Relaxed structures: Fm-3m Ag(111) on P-3c1 Mg4Ta2O9(0001)

3 cells of Ag(111) on 1 of Mg4Ta2O9(0001), with [1-21] along [11-20]; the film is strained by +2.7% and +2.7% in the plane and −1.9% along its normal. The learned potential PET-MAD placed the film on the substrate, for up to three pairs of terminations. DFT then relaxed up to 6 Å on each side of the interface, with the rest of the substrate held and the rest of the film rigid, and the same atoms of each slab alone.

The interface (Ag15Mg12O27Ta6), relaxed in r2SCAN+rVV10:
60
Lattice="5.1353 0 0 -2.5676 4.4473 0 0 0 44.8" pbc="T T F"
Mg 0 2.961 6.901
O 1.677 0.121 7.288
O 4.188 1.387 7.285
O 1.836 2.927 7.288
Ta 2.567 4.443 8.118
Mg 2.567 1.479 8.65
O 0.747 1.298 9.604
O 3.316 3.148 9.606
O 1.068 4.444 9.604
Mg -0.001 2.964 10.473
Ta 0 0 11.099
O -0.748 1.55 11.918
O 1.6 3.025 11.918
O -0.851 4.32 11.918
Mg 2.568 1.482 12.872
Mg 0 2.965 13.323
O 3.419 0.127 14.276
O 0.968 1.423 14.276
O 3.316 2.897 14.276
Ta 0 0 15.086
Mg 2.568 1.482 15.754
O 1.486 0 16.587
O -0.743 1.287 16.587
O 1.825 3.161 16.587
Mg 0 2.965 17.42
Ta 0 0 18.089
O 0.748 1.55 18.898
O -1.6 3.025 18.898
O 0.851 4.32 18.898
Mg 2.568 1.482 19.852
Mg 0 2.965 20.303
O 1.716 0.127 21.256
O 4.167 1.423 21.256
O 1.819 2.897 21.256
Ta 0 0 22.068
Mg 2.568 1.483 22.714
O 0.747 1.301 23.572
O -1.814 3.151 23.572
O 1.068 4.444 23.572
Mg 0 2.966 24.545
Ta 0 0.002 25.048
O -0.731 1.515 25.892
O 1.622 3.06 25.893
O -0.892 4.325 25.894
Mg 2.567 1.485 26.373
Ag -0.838 1.491 28.668
Ag 1.694 2.984 28.667
Ag -0.862 4.436 28.669
Ag 2.557 1.473 30.915
Ag -0.01 2.957 30.948
Ag 2.558 4.439 30.942
Ag 3.418 0 33.227
Ag 0.85 1.482 33.227
Ag 3.418 2.965 33.227
Ag 1.702 0.003 35.534
Ag 4.269 1.486 35.534
Ag 1.702 2.968 35.534
Ag 5.129 0.001 37.843
Ag 2.561 1.484 37.843
Ag -0.006 2.966 37.843

The strained slab of Fm-3m Ag(111) alone (Ag15), relaxed in r2SCAN+rVV10:
15
Lattice="5.1353 0 0 -2.5676 4.4473 0 0 0 22.4" pbc="T T F"
Ag 1.705 0.009 6.62
Ag -0.861 1.492 6.62
Ag 1.704 2.975 6.62
Ag 5.126 0.002 8.899
Ag 2.558 1.485 8.898
Ag -0.01 2.967 8.9
Ag 3.415 0.003 11.191
Ag 0.848 1.486 11.191
Ag 3.415 2.968 11.191
Ag 1.7 0.007 13.499
Ag 4.267 1.489 13.499
Ag 1.7 2.972 13.499
Ag 5.127 0.005 15.807
Ag 2.559 1.487 15.807
Ag -0.009 2.97 15.807
